Relaxed structures from a DFT study of interstitial B at the coincidence interface of Si-terminated NiSi2(111) with Ti-terminated TiN(111)

They can include metastable forms and reference structures, such as a clean host or a free molecule. Learned potentials proposed many of the starting structures, and made any amorphous part.

A periodic cell (BNi32Si64), relaxed in r2SCAN:
97
Lattice="10.7722 0 0 0 10.7722 0 0 0 10.7722" pbc="T T T"
Ni 5.392 0.021 0.018
Ni 2.696 2.702 0.03
Ni 8.084 2.704 0.005
Ni 0.012 5.398 0.016
Ni 5.394 5.4 0.018
Ni 2.696 8.089 0.004
Si 1.046 1.056 1.05
Si 9.377 1.334 1.331
Si 1.326 9.386 1.331
Si 9.368 9.373 1.344
Si 4.094 1.429 1.428
Si 6.736 1.365 1.364
Si 9.451 4.04 1.355
Si 1.42 4.101 1.424
Si 4.068 4.074 1.386
Si 6.762 4.068 1.359
Si 1.357 6.742 1.362
Si 6.728 6.733 1.371
Si 9.429 6.737 1.352
Si 4.059 6.769 1.359
Si 6.729 9.435 1.353
Si 4.034 9.454 1.355
B 2.12 2.118 2.122
Ni 2.697 0.029 2.702
Ni 8.083 0.006 2.702
Ni 0.027 2.701 2.7
Ni 5.448 2.738 2.735
Ni 8.105 5.4 2.708
Ni 2.73 5.453 2.735
Ni 0 8.09 2.702
Ni 5.394 8.11 2.707
Si 9.45 1.357 4.04
Si 9.458 4.045 4.042
Si 6.742 6.75 4.043
Si 9.435 9.442 4.046
Si 1.35 9.455 4.04
Si 4.039 9.463 4.043
Si 1.421 1.427 4.099
Si 4.068 1.387 4.072
Si 6.762 1.363 4.064
Si 1.383 4.073 4.071
Si 4.057 4.066 4.063
Si 6.764 4.072 4.07
Si 9.44 6.741 4.051
Si 1.355 6.769 4.064
Si 4.064 6.77 4.069
Si 6.737 9.445 4.051
Ni 0.011 0.019 5.398
Ni 5.394 0.021 5.399
Ni 8.105 2.711 5.399
Ni 0.014 5.4 5.397
Ni 5.406 5.415 5.411
Ni 2.703 8.111 5.398
Ni 8.083 8.088 5.386
Ni 2.73 2.737 5.451
Si 1.359 1.363 6.74
Si 6.729 1.372 6.732
Si 9.428 1.356 6.735
Si 6.742 4.047 6.745
Si 9.441 4.053 6.741
Si 1.366 6.733 6.732
Si 9.418 6.722 6.719
Si 4.038 6.75 6.746
Si 6.745 6.75 6.75
Si 1.348 9.436 6.734
Si 4.047 9.445 6.741
Si 6.715 9.426 6.72
Si 9.425 9.43 6.718
Si 4.059 1.362 6.767
Si 1.355 4.067 6.766
Si 4.065 4.071 6.768
Ni 10.763 8.044 8.043
Ni 8.038 10.769 8.044
Ni 2.698 0.006 8.088
Ni 0.001 2.704 8.088
Ni 5.395 2.711 8.108
Ni 2.703 5.4 8.109
Ni 8.084 5.388 8.088
Ni 5.382 8.089 8.088
Si 9.328 9.335 9.332
Si 1.326 1.333 9.382
Si 9.368 1.345 9.373
Si 6.73 1.356 9.433
Si 9.435 4.048 9.439
Si 6.737 4.053 9.445
Si 1.347 6.737 9.433
Si 4.046 6.742 9.444
Si 6.715 6.722 9.422
Si 9.426 6.719 9.43
Si 1.339 9.373 9.373
Si 4.041 9.442 9.44
Si 6.713 9.431 9.43
Si 4.036 1.358 9.454
Si 1.351 4.041 9.454
Si 4.038 4.046 9.461
Ni 10.609 10.614 10.615
Ni 8.038 8.045 10.768

A periodic cell (BNi32Si64), relaxed in r2SCAN:
97
Lattice="10.7722 0 0 0 10.7722 0 0 0 10.7722" pbc="T T T"
Ni 8.053 2.706 -0.001
Ni 5.387 5.401 0.023
Ni 2.656 2.725 0.064
Si 0.954 1.443 1.121
Si 9.322 1.34 1.348
Si 9.356 4.116 1.329
Si 4.069 9.373 1.337
Si 4.245 1.298 1.367
Si 6.753 1.345 1.359
Si 4.034 4.04 1.415
Si 1.296 4.109 1.389
Si 6.738 4.073 1.369
Si 4.038 6.732 1.366
Si 6.726 6.741 1.358
Si 1.334 6.751 1.356
Si 9.404 6.758 1.362
Si 1.354 9.424 1.356
Si 6.729 9.407 1.36
Si 9.403 9.405 1.358
B 2.523 1.808 2.089
Ni 5.472 2.708 2.738
Ni 10.595 2.773 2.679
Ni 2.683 5.419 2.722
Ni 8.058 5.435 2.719
Ni 5.4 8.06 2.716
Ni 10.76 8.077 2.704
Ni 8.061 10.758 2.707
Ni 2.806 10.623 2.761
Si 1.49 1.518 3.873
Si 1.329 4.042 4.039
Si 4.042 4.04 4.049
Si 1.354 9.442 4.044
Si 9.446 9.449 4.046
Si 6.765 1.349 4.094
Si 4.072 1.353 4.083
Si 9.403 1.373 4.058
Si 6.749 4.066 4.078
Si 9.377 4.08 4.079
Si 4.038 6.737 4.063
Si 6.732 6.748 4.069
Si 9.427 6.745 4.054
Si 1.341 6.758 4.062
Si 4.093 9.396 4.106
Si 6.731 9.424 4.062
Ni 0.016 0.048 5.36
Ni 2.717 2.722 5.438
Ni 8.066 2.719 5.448
Ni 5.387 5.402 5.408
Ni 10.77 5.395 5.399
Ni 2.696 8.072 5.422
Ni 8.092 8.094 5.398
Ni 5.429 10.77 5.448
Si 1.352 1.365 6.719
Si 9.444 1.364 6.733
Si 1.352 6.723 6.747
Si 6.737 6.743 6.74
Si 9.423 6.737 6.735
Si 1.347 9.457 6.714
Si 9.442 9.455 6.714
Si 4.049 1.351 6.756
Si 6.728 1.366 6.775
Si 6.708 4.047 6.77
Si 1.344 4.051 6.75
Si 4.043 4.055 6.761
Si 9.432 4.053 6.756
Si 4.028 6.722 6.761
Si 4.042 9.43 6.75
Si 6.749 9.419 6.756
Ni 10.771 8.086 8.046
Ni 2.692 0.002 8.09
Ni 8.085 0.005 8.071
Ni 5.36 2.704 8.124
Ni 10.77 2.709 8.105
Ni 2.686 5.375 8.114
Ni 8.071 5.398 8.088
Ni 5.384 8.07 8.084
Si 1.333 1.344 9.396
Si 6.733 1.349 9.419
Si 9.395 1.352 9.412
Si 6.715 4.055 9.439
Si 9.414 4.054 9.437
Si 1.334 6.745 9.418
Si 4.039 6.722 9.435
Si 6.72 6.73 9.438
Si 9.412 6.757 9.412
Si 1.346 9.4 9.414
Si 4.032 9.412 9.427
Si 6.739 9.418 9.408
Si 9.398 9.395 9.39
Si 4.015 1.352 9.463
Si 4.019 4.038 9.485
Si 1.327 4.058 9.466
Ni 5.412 10.745 10.748
Ni 10.706 10.696 10.72
Ni 10.736 5.446 10.764
Ni 2.693 8.054 10.767
Ni 8.059 8.079 10.768

A periodic cell (BNi32Si64), relaxed in r2SCAN:
97
Lattice="10.7722 0 0 0 10.7722 0 0 0 10.7722" pbc="T T T"
Ni 8.118 2.715 0.025
Si 1.382 1.317 1.172
Si 4.091 1.348 1.294
Si 6.752 1.359 1.329
Si 1.401 4.064 1.341
Si 4.041 4.052 1.341
Si 6.753 4.069 1.338
Si 1.357 6.74 1.345
Si 4.057 6.744 1.344
Si 6.757 6.729 1.35
Si 9.426 6.739 1.342
Si 1.333 9.379 1.302
Si 4.111 9.386 1.274
Si 6.746 9.441 1.338
Si 9.423 9.428 1.347
Si 9.465 1.37 1.371
Si 9.475 4.05 1.365
Ni 2.77 10.606 2.548
Ni 8.083 0.015 2.687
Ni 0.069 2.747 2.723
Ni 5.426 2.732 2.655
Ni 2.712 5.427 2.702
Ni 8.105 5.387 2.695
Ni 5.422 8.074 2.683
Ni 10.759 8.069 2.685
B 2.077 1.714 2.946
Si 3.879 1.518 3.9
Si 6.708 1.381 4.022
Si 9.375 1.358 4.049
Si 6.736 4.063 4.035
Si 6.74 6.734 4.032
Si 1.346 6.775 4.047
Si 4.053 6.766 4.042
Si 9.404 6.764 4.045
Si 1.351 9.447 4.024
Si 4.036 9.44 4.021
Si 9.409 9.417 4.036
Si 6.701 9.471 4.031
Si 1.372 4.137 4.102
Si 4.03 4.051 4.055
Si 9.453 4.078 4.057
Si 1.041 1.54 4.484
Ni 5.33 0.075 5.349
Ni 8.087 2.724 5.383
Ni 5.388 5.408 5.384
Ni 10.749 5.471 5.42
Ni 2.696 8.087 5.399
Ni 8.032 8.106 5.382
Ni 10.707 10.708 5.453
Ni 2.666 2.805 5.574
Si 6.716 1.376 6.707
Si 6.744 4.068 6.724
Si 9.428 4.065 6.74
Si 6.727 6.745 6.728
Si 4.044 6.757 6.729
Si 9.398 6.78 6.744
Si 4.036 9.462 6.706
Si 6.699 9.477 6.706
Si 1.343 1.35 6.85
Si 4.038 1.391 6.753
Si 9.396 1.368 6.765
Si 1.314 4.143 6.809
Si 4.07 4.098 6.785
Si 1.351 6.772 6.757
Si 1.35 9.422 6.751
Si 9.378 9.409 6.758
Ni 8.055 0.019 8.069
Ni 5.435 2.73 8.09
Ni 10.761 2.72 8.106
Ni 2.708 5.446 8.106
Ni 8.079 5.409 8.084
Ni 5.391 8.106 8.054
Ni 10.759 8.096 8.098
Ni 2.703 10.768 8.103
Si 1.352 1.361 9.414
Si 4.087 1.36 9.396
Si 6.768 1.381 9.426
Si 9.411 1.359 9.425
Si 1.359 4.081 9.425
Si 4.067 4.079 9.412
Si 6.763 4.056 9.446
Si 9.428 4.07 9.44
Si 9.43 6.741 9.434
Si 1.346 6.755 9.428
Si 4.063 6.755 9.417
Si 6.732 6.761 9.415
Si 1.353 9.418 9.43
Si 4.058 9.43 9.421
Si 6.75 9.426 9.401
Si 9.402 9.44 9.418
Ni 5.447 0.004 10.718
Ni 2.73 2.718 10.698
Ni 2.71 8.058 10.748
Ni 10.749 10.769 10.747
Ni 0.011 5.414 10.768
Ni 5.402 5.414 10.764
Ni 8.079 8.084 10.768

A periodic cell (BNi32Si64), relaxed in r2SCAN:
97
Lattice="10.7722 0 0 0 10.7722 0 0 0 10.7722" pbc="T T T"
Ni 8.106 2.681 0.046
Ni 10.759 5.407 0.049
Ni 2.706 8.068 0.038
Ni 10.76 10.728 0.05
Ni 5.381 0.008 0.062
Ni 5.382 5.353 0.064
Ni 8.059 8.067 0.063
B 3.061 2.684 1.32
Si 9.454 1.328 1.397
Si 1.43 1.382 1.412
Si 6.781 1.35 1.422
Si 1.43 3.979 1.414
Si 6.783 4.012 1.424
Si 9.455 4.034 1.397
Si 1.357 6.722 1.398
Si 4.035 6.737 1.402
Si 6.734 6.714 1.404
Si 9.429 6.728 1.4
Si 1.358 9.413 1.399
Si 4.036 9.396 1.402
Si 6.732 9.419 1.404
Si 9.428 9.408 1.399
Si 4.231 1.196 1.657
Si 4.232 4.169 1.661
Ni 5.396 8.066 2.748
Ni 10.769 8.069 2.739
Ni 8.091 10.746 2.748
Ni 10.748 2.68 2.754
Ni 8.094 5.388 2.75
Ni 2.694 5.468 2.814
Ni 2.697 10.668 2.812
Ni 5.57 2.681 2.917
Si 1.357 1.327 4.081
Si 4.081 1.314 4.149
Si 9.437 1.327 4.088
Si 1.355 4.035 4.081
Si 9.439 4.034 4.09
Si 1.332 6.747 4.105
Si 6.746 6.728 4.092
Si 9.431 6.732 4.082
Si 4.059 6.75 4.13
Si 1.333 9.389 4.104
Si 4.06 9.383 4.129
Si 6.745 9.406 4.091
Si 9.429 9.404 4.081
Si 6.811 1.296 4.167
Si 4.082 4.05 4.15
Si 6.812 4.067 4.167
Ni 2.706 2.682 5.441
Ni 10.755 5.395 5.434
Ni 2.691 8.067 5.439
Ni 8.088 8.068 5.443
Ni 10.755 10.74 5.432
Ni 8.124 2.681 5.453
Ni 5.416 5.409 5.474
Ni 5.416 10.725 5.473
Si 1.333 1.323 6.744
Si 1.334 4.04 6.746
Si 4.048 1.321 6.792
Si 6.764 1.33 6.783
Si 9.404 1.308 6.763
Si 4.049 4.042 6.793
Si 6.764 4.032 6.784
Si 9.404 4.055 6.764
Si 6.744 6.738 6.812
Si 9.421 6.722 6.794
Si 1.33 6.75 6.757
Si 4.051 6.756 6.78
Si 1.33 9.385 6.756
Si 4.051 9.378 6.779
Si 6.744 9.396 6.812
Si 9.421 9.413 6.793
Ni 10.696 2.681 8.033
Ni 5.426 2.68 8.085
Ni 2.683 5.441 8.056
Ni 8.076 5.384 8.149
Ni 10.76 8.068 8.136
Ni 2.683 10.694 8.053
Ni 8.076 10.751 8.148
Ni 5.393 8.067 8.161
Si 1.217 1.218 9.313
Si 1.216 4.144 9.313
Si 4.01 1.327 9.411
Si 4.011 4.034 9.414
Si 6.723 1.348 9.485
Si 9.422 1.331 9.464
Si 6.723 4.014 9.485
Si 9.424 4.031 9.465
Si 1.349 6.734 9.472
Si 4.037 6.702 9.476
Si 6.723 6.712 9.499
Si 9.407 6.738 9.487
Si 1.35 9.402 9.47
Si 4.036 9.433 9.475
Si 6.723 9.422 9.498
Si 9.406 9.398 9.489
Ni 2.438 2.681 10.304

A periodic cell (BNi32Si64), relaxed in r2SCAN:
97
Lattice="10.7722 0 0 0 10.7722 0 0 0 10.7722" pbc="T T T"
Ni 0.008 0.003 -0.001
Ni 2.692 2.677 0.024
Ni 8.063 2.681 0.041
Ni 5.397 5.377 0.004
Ni 8.081 8.084 0.002
Ni 5.398 10.763 0.006
Ni 10.745 5.408 0.054
Si 4.048 1.336 1.342
Si 4.048 4.033 1.334
Si 6.735 4.043 1.347
Si 4.05 6.736 1.329
Si 6.73 6.732 1.334
Si 1.361 9.427 1.329
Si 4.039 9.41 1.326
Si 9.434 9.435 1.34
Si 1.35 1.338 1.363
Si 6.742 1.329 1.352
Si 9.437 1.348 1.351
Si 1.345 4.044 1.361
Si 9.412 4.037 1.363
Si 1.344 6.753 1.353
Si 9.423 6.762 1.366
Si 6.748 9.433 1.35
Ni 8.106 0 2.699
Ni 5.41 2.683 2.663
Ni 10.768 2.696 2.684
Ni 2.705 5.403 2.662
Ni 8.07 5.403 2.685
Ni 0.009 8.126 2.694
Ni 5.395 8.088 2.676
Ni 2.707 10.748 2.677
Si 4.104 1.293 3.999
Si 6.741 1.337 4.028
Si 1.365 1.357 4.048
Si 1.364 4.042 4.032
Si 6.739 4.039 4.01
Si 9.414 4.043 4.013
Si 4.083 4.063 3.979
Si 4.042 6.745 4.017
Si 1.356 6.758 4.008
Si 6.751 6.766 4.024
Si 9.409 6.781 4.001
Si 4.053 9.421 4.036
Si 6.761 9.414 4.022
Si 9.456 1.353 4.054
Si 1.356 9.459 4.063
Si 9.455 9.46 4.064
Ni 2.82 2.638 5.228
Ni 10.717 5.452 5.307
Ni 0.029 0.045 5.43
Ni 8.069 2.692 5.362
Ni 5.424 5.426 5.35
Ni 2.701 8.083 5.38
Ni 8.097 8.103 5.383
Ni 5.441 10.722 5.372
Si 4.085 1.314 6.729
Si 6.775 1.303 6.724
Si 4.256 4.029 6.666
Si 6.763 4.043 6.722
Si 9.331 4.05 6.715
Si 4.025 6.709 6.73
Si 1.344 6.777 6.723
Si 6.744 6.754 6.724
Si 9.407 6.764 6.733
Si 4.061 9.414 6.726
Si 6.739 9.398 6.745
Si 9.456 9.44 6.742
Si 1.363 9.456 6.746
Si 9.41 1.344 6.753
Si 0.961 4.282 6.835
Si 1.502 1.53 6.9
B 2.534 3.312 7.182
Ni 5.483 2.662 8.08
Ni 2.666 5.337 8.104
Ni 8.064 5.401 8.083
Ni 5.371 8.046 8.08
Ni 0.009 8.07 8.089
Ni 2.732 10.732 8.101
Ni 8.075 10.724 8.097
Ni 10.599 2.723 8.153
Si 6.757 1.323 9.444
Si 1.341 1.363 9.418
Si 4.052 1.352 9.415
Si 4.041 3.983 9.414
Si 6.747 4.03 9.448
Si 1.337 6.707 9.438
Si 4.029 6.686 9.415
Si 6.725 6.733 9.433
Si 9.425 6.733 9.431
Si 1.355 9.422 9.429
Si 4.055 9.409 9.434
Si 6.718 9.4 9.424
Si 9.443 9.418 9.432
Si 9.383 1.321 9.458
Si 1.303 4.011 9.487
Si 9.363 4.072 9.498
Ni 2.696 8.057 10.754

A periodic cell (BN36Ni35Si70Ti48), relaxed in r2SCAN with the first 45 atoms held:
190
Lattice="9.52 3.2978 0 -7.616 6.5957 0 0 0 25.4853" pbc="T T T"
N 3.16 1.16 19.832
N 0.298 1.735 19.925
N 5.089 3.35 19.925
N -3.524 4.99 19.925
N -2.553 2.259 19.969
N 7.909 2.808 19.999
N 2.236 3.923 19.963
N -0.642 4.45 19.999
N -6.387 5.575 19.963
N 4.115 6.116 19.999
N 1.256 6.656 20.042
N -1.602 7.174 19.963
Ti 4.713 1.685 20.968
Ti 1.928 2.243 20.968
Ti -4.779 6.147 20.968
Ti -0.06 0.109 21.111
Ti 3.859 4.474 21.111
Ti -1.936 5.493 21.111
Ti -0.968 2.774 21.222
Ti -3.791 3.374 21.222
Ti 6.621 3.927 21.222
Ti 0.981 4.978 21.207
Ti 2.846 7.258 21.207
Ti -0.061 7.733 21.207
Si 1.123 2.339 23.24
Si 5.199 2.334 23.24
Si -4.46 5.403 23.24
Si 2.999 5.609 23.225
Si -0.523 5.67 23.225
Si 1.291 8.69 23.225
Si -2.553 2.259 23.274
Ni 3.16 1.16 23.7
Ni -0.689 1.115 23.899
Ni -2.493 4.446 23.899
Ni 5.044 4.515 23.899
Ni 1.221 4.475 24.158
Ni 3.162 7.718 24.158
Ni -0.617 7.777 24.158
Si -0.659 3.339 24.746
Si 3.171 3.349 24.654
Si 6.956 3.378 24.746
Si -6.358 6.672 24.654
Si -2.567 6.651 24.654
Si 5.086 6.657 24.746
Si 1.256 6.656 24.872
Si 3.125 1.189 0.645
Si -0.69 1.187 0.754
Si -2.581 4.495 0.753
Si 5.022 4.5 0.751
Si 1.209 4.499 0.905
Si -0.684 7.794 0.901
Si 3.107 7.792 0.903
Ni 3.151 3.369 1.538
Ni -0.722 3.372 1.601
Ni 6.914 3.438 1.594
Ni -6.401 6.737 1.555
Ni -2.631 6.686 1.552
Ni 5.047 6.694 1.586
Ni 1.204 6.697 1.7
Si 1.222 2.32 2.341
Si -4.519 5.609 2.344
Si 3.132 5.582 2.343
Si -2.614 2.313 2.405
Si 5.022 2.294 2.35
Si -0.725 5.592 2.367
Si 1.204 8.924 2.359
Si -0.751 3.424 3.927
Si 3.105 3.417 3.878
Si 6.879 3.463 3.923
Si -2.651 6.731 3.897
Si 4.983 6.74 3.91
Si -6.441 6.763 3.897
Si 1.16 6.732 3.97
Ni 5.001 2.336 4.683
Ni -2.674 2.363 4.749
Ni 1.187 2.376 4.669
Ni -4.564 5.647 4.674
Ni -0.757 5.627 4.694
Ni 3.079 5.617 4.651
Ni 1.162 8.95 4.677
Si -0.728 1.266 5.406
Si 3.06 7.827 5.425
Si 3.076 1.259 5.467
Si 4.945 4.532 5.492
Si -2.672 4.575 5.495
Si 1.165 4.56 5.479
Si -0.741 7.832 5.49
Si 1.159 2.391 7.018
Si 4.928 2.375 7.04
Si 3.015 5.642 6.994
Si -4.585 5.705 7.027
Si -0.794 5.683 7.038
Si 1.129 8.974 7.01
Si -2.718 2.407 7.06
Ni -0.773 1.291 7.666
Ni 3.013 7.844 7.708
Ni 3.041 1.298 7.753
Ni -2.687 4.64 7.819
Ni 1.134 4.593 7.806
Ni 4.861 4.59 7.814
Ni -0.781 7.855 7.821
Si 6.816 3.504 8.444
Si -0.78 3.473 8.487
Si -6.471 6.813 8.544
Si 1.09 6.761 8.605
Si 4.941 6.82 8.557
Si 2.989 3.397 8.782
Si -2.772 6.851 8.793
Si 2.928 7.869 9.946
Si -0.873 1.309 9.973
Si 1.113 4.577 10.165
Si -2.677 4.71 10.188
Si 4.792 4.652 10.15
Si -0.842 7.902 10.182
Ni -0.833 3.485 10.723
Ni 6.735 3.585 10.66
Ni -6.733 6.741 10.776
Ni 4.992 6.859 10.829
Ni 1.105 6.807 10.946
Ni 2.892 3.557 11.197
Ni -2.605 6.819 11.244
Si -2.646 2.373 11.635
Si -0.691 5.605 11.646
Si 0.859 9.099 11.64
Si 2.906 1.047 11.726
Si 0.792 2.288 11.686
Si 4.993 2.676 11.681
Si 3.083 5.833 11.747
Si -5.693 5.174 11.993
B -3.636 5.147 12.11
Ti 6.68 3.857 13.649
Ti 0.076 0.05 13.746
Ti -0.937 2.825 13.716
Ti -3.865 3.385 13.731
Ti 0.981 5.009 13.7
Ti 0.01 7.681 13.738
Ti 3.806 4.417 13.811
Ti -1.948 5.549 13.827
Ti 4.737 1.645 13.867
Ti 1.941 2.269 13.878
Ti -4.705 6.109 13.943
Ti 2.819 7.176 13.905
N -1.264 1.153 14.869
N 6.367 2.231 14.917
N -2.24 3.883 14.925
N 5.411 4.979 14.899
N 1.589 0.619 15.013
N 3.523 2.798 15.008
N 0.625 3.372 14.952
N -5.094 4.434 15.033
N 2.541 5.507 15.002
N -0.298 6.075 14.973
N 1.556 8.312 14.959
N -3.148 6.629 15.064
Ti -2.543 2.235 16.133
Ti 7.928 2.808 16.14
Ti 3.178 1.163 16.228
Ti 0.29 1.707 16.168
Ti 5.103 3.355 16.172
Ti 2.217 3.9 16.201
Ti -0.628 4.439 16.167
Ti -3.489 4.97 16.221
Ti -6.373 5.55 16.223
Ti 4.135 6.086 16.203
Ti 1.266 6.643 16.207
Ti -1.566 7.194 16.199
N 1.879 2.263 17.45
N -0.971 2.801 17.448
N -0.036 0.055 17.453
N 4.781 1.71 17.452
N -3.804 3.333 17.467
N 6.666 3.908 17.451
N 3.812 4.463 17.459
N 0.948 5.006 17.47
N -1.885 5.533 17.464
N -4.771 6.082 17.463
N 2.84 7.195 17.477
N 0.005 7.749 17.465
Ti 1.559 0.604 18.685
Ti -1.281 1.153 18.732
Ti 6.367 2.259 18.732
Ti 3.487 2.824 18.689
Ti 0.609 3.377 18.733
Ti -2.226 3.899 18.745
Ti -5.103 4.428 18.744
Ti 5.385 5.007 18.743
Ti -3.167 6.642 18.692
Ti 2.521 5.562 18.773
Ti -0.318 6.103 18.771
Ti 1.568 8.295 18.772

A periodic cell (BN36Ni35Si70Ti48), relaxed in r2SCAN with the first 45 atoms held:
190
Lattice="9.52 3.2978 0 -7.616 6.5957 0 0 0 25.4853" pbc="T T T"
N 3.16 1.16 19.832
N 0.298 1.735 19.925
N 5.089 3.35 19.925
N -3.524 4.99 19.925
N -2.553 2.259 19.969
N 7.909 2.808 19.999
N 2.236 3.923 19.963
N -0.642 4.45 19.999
N -6.387 5.575 19.963
N 4.115 6.116 19.999
N 1.256 6.656 20.042
N -1.602 7.174 19.963
Ti 4.713 1.685 20.968
Ti 1.928 2.243 20.968
Ti -4.779 6.147 20.968
Ti -0.06 0.109 21.111
Ti 3.859 4.474 21.111
Ti -1.936 5.493 21.111
Ti -0.968 2.774 21.222
Ti -3.791 3.374 21.222
Ti 6.621 3.927 21.222
Ti 0.981 4.978 21.207
Ti 2.846 7.258 21.207
Ti -0.061 7.733 21.207
Si 1.123 2.339 23.24
Si 5.199 2.334 23.24
Si -4.46 5.403 23.24
Si 2.999 5.609 23.225
Si -0.523 5.67 23.225
Si 1.291 8.69 23.225
Si -2.553 2.259 23.274
Ni 3.16 1.16 23.7
Ni -0.689 1.115 23.899
Ni -2.493 4.446 23.899
Ni 5.044 4.515 23.899
Ni 1.221 4.475 24.158
Ni 3.162 7.718 24.158
Ni -0.617 7.777 24.158
Si -0.659 3.339 24.746
Si 3.171 3.349 24.654
Si 6.956 3.378 24.746
Si -6.358 6.672 24.654
Si -2.567 6.651 24.654
Si 5.086 6.657 24.746
Si 1.256 6.656 24.872
Si 3.204 1.177 0.647
Si -0.602 1.173 0.755
Si -2.5 4.476 0.753
Si 5.107 4.485 0.753
Si 1.311 4.49 0.902
Si -0.591 7.778 0.906
Si 3.205 7.777 0.902
Ni 3.25 3.356 1.548
Ni -2.535 6.659 1.546
Ni -0.611 3.362 1.585
Ni 7.016 3.421 1.598
Ni -6.295 6.72 1.561
Ni 5.148 6.669 1.593
Ni 1.314 6.686 1.704
Si 1.331 2.304 2.346
Si 5.135 2.264 2.339
Si -2.482 2.296 2.395
Si -4.405 5.581 2.355
Si -0.608 5.573 2.359
Si 3.241 5.569 2.361
Si 1.324 8.91 2.368
Si -0.539 3.406 3.909
Si 3.294 3.387 3.89
Si 7.075 3.431 3.922
Si -6.243 6.728 3.907
Si -2.468 6.684 3.889
Si 5.181 6.696 3.921
Si 1.365 6.713 3.975
Ni -2.422 2.336 4.727
Ni 1.388 2.344 4.677
Ni 5.206 2.276 4.665
Ni -4.36 5.586 4.693
Ni -0.547 5.607 4.679
Ni 3.274 5.591 4.682
Ni 1.369 8.934 4.693
Si 5.19 4.489 5.404
Si -0.498 1.238 5.457
Si 3.285 1.208 5.452
Si -2.426 4.539 5.503
Si 1.368 4.528 5.495
Si -0.512 7.799 5.49
Si 3.266 7.801 5.477
Si 5.224 2.3 7.013
Si -2.367 2.366 7.033
Si 1.452 2.352 7.033
Si -4.288 5.639 7.045
Si 3.306 5.606 7.023
Si -0.486 5.656 7.031
Si 1.434 8.936 7.034
Ni -0.441 1.247 7.746
Ni 3.333 1.231 7.728
Ni 5.229 4.521 7.66
Ni -2.335 4.585 7.833
Ni 1.414 4.567 7.832
Ni -0.467 7.817 7.825
Ni 3.301 7.816 7.793
Si 5.257 6.729 8.44
Si 7.119 3.447 8.454
Si -0.434 3.437 8.616
Si 3.349 3.395 8.598
Si -6.101 6.749 8.681
Si 1.426 6.748 8.672
Si -2.454 6.826 8.762
Si -0.451 1.213 9.99
Si 5.292 4.586 9.969
Si 3.369 7.815 10.136
Si 1.489 4.589 10.206
Si -2.278 4.652 10.158
Si -0.472 7.864 10.179
Ni 7.178 3.508 10.695
Ni 5.381 6.745 10.657
Ni 3.433 3.658 10.841
Ni -0.405 3.475 10.934
Ni -6.156 6.594 11.019
Ni 1.46 6.763 11.037
Ni -2.321 6.869 11.165
Si -4.105 5.434 11.648
Si 3.557 5.812 11.646
Si 3.132 1.498 11.732
Si -2.401 2.321 11.671
Si 5.346 2.671 11.685
Si -0.461 5.684 11.673
Si 1.324 8.964 11.671
Si 0.554 1.765 12.039
B 1.864 3.416 12.07
Ti 6.655 3.865 13.712
Ti 3.729 4.369 13.713
Ti 0.919 4.994 13.749
Ti 5.616 6.652 13.655
Ti -0.023 7.698 13.704
Ti -0.984 2.821 13.817
Ti -1.956 5.559 13.792
Ti 2.758 7.204 13.755
Ti -0.002 0.072 13.895
Ti 4.741 1.655 13.869
Ti -4.834 6.163 13.858
Ti 1.895 2.265 13.97
N -2.296 3.901 14.917
N 5.365 4.988 14.867
N 2.511 5.553 14.924
N 4.381 7.742 14.915
N -1.308 1.164 14.959
N 6.348 2.243 14.954
N 3.498 2.795 15.023
N 0.592 3.378 15.017
N -0.361 6.094 14.968
N -3.22 6.617 14.996
N 1.527 8.274 14.986
N 1.544 0.611 15.082
Ti 4.101 6.094 16.133
Ti 3.16 1.141 16.23
Ti 0.267 1.713 16.241
Ti -2.585 2.258 16.153
Ti 7.892 2.796 16.183
Ti 5.069 3.371 16.167
Ti 2.198 3.931 16.207
Ti -0.674 4.453 16.191
Ti -3.531 4.973 16.168
Ti -6.384 5.529 16.204
Ti 1.234 6.643 16.194
Ti -1.611 7.194 16.189
N 4.761 1.715 17.448
N 3.798 4.478 17.448
N -0.049 0.043 17.47
N 1.872 2.273 17.464
N -0.998 2.809 17.469
N -3.839 3.345 17.451
N 6.643 3.914 17.457
N 0.928 5.012 17.471
N -1.922 5.536 17.455
N -4.79 6.077 17.453
N 2.824 7.189 17.46
N -0.019 7.739 17.468
Ti 1.551 0.601 18.693
Ti 6.356 2.257 18.733
Ti 3.479 2.824 18.684
Ti 0.601 3.384 18.742
Ti -2.239 3.904 18.742
Ti -5.11 4.427 18.732
Ti 5.372 5.009 18.735
Ti -3.177 6.64 18.688
Ti -1.295 1.156 18.751
Ti 2.518 5.565 18.767
Ti -0.325 6.106 18.77
Ti 1.563 8.293 18.77
